La2Rh2PdSi3 (Amm2)

The starting structure is a guess, made by putting other elements into another crystal's structure, and relaxing or resizing it with learned potentials.

How was it computed?
We optimised the atoms and lattice with plane-wave r2SCAN in VASP, keeping the symmetry. For comparison we relaxed it with PBEsol (GPAW) and the machine-learned potential PET-MAD-S 1.6.

Computing times, on virtual CPUs of a shared Intel Xeon server
Method | k-points | One run
r2SCAN (VASP) | 9×9×9 | not given
r2SCAN (GPAW) | 9×9×9 | 21 min on 8 CPUs
PBEsol (GPAW) | 9×9×9 | 9.8 min on 8 CPUs
PET-MAD-S 1.6 | n/a | under 1 s on 1 CPU
One run is the wall time to compute the 8-atom cell from scratch, at fixed geometry with those k-points, plus any analysis of its bands, orbitals and charges, which differs between methods.

The density of states is a broadened average over interpolated bands, and can be 20% or more from the value at the Fermi level itself.

Where are the atoms?
The crystal is orthorhombic, Amm2 (No. 38), with a = 4.175 Å, b = 4.177 Å, c = 17.531 Å. Its sites are Si 2a (0, 0, 0.7834), 2b (1/2, 0, 0.4243), 2b (1/2, 0, 0.5642); Rh 2a (0, 0, 0.3537), 2b (1/2, 0, 0.8538); Pd 2a (0, 0, 0.6413); La 2a (0, 0, 0.9993), 2b (1/2, 0, 0.2058).

What does the calculation predict?
Property | r2SCAN | PBEsol | PET-MAD-S 1.6
Formation energy (eV/atom) | −1.109 | −1.057 | −1.116
Volume per atom (Å³) | 19.11 | 18.72 | 19.06
Bulk modulus (GPa) | n/a | n/a | 108
Density of states at E_F (states/eV per atom) | 0.43 | 0.47 | n/a

It has no band gap in r2SCAN.

What is known of its stability?
At 0 K, PET-MAD-S 1.6 finds no imaginary vibration in a supercell of 32 atoms.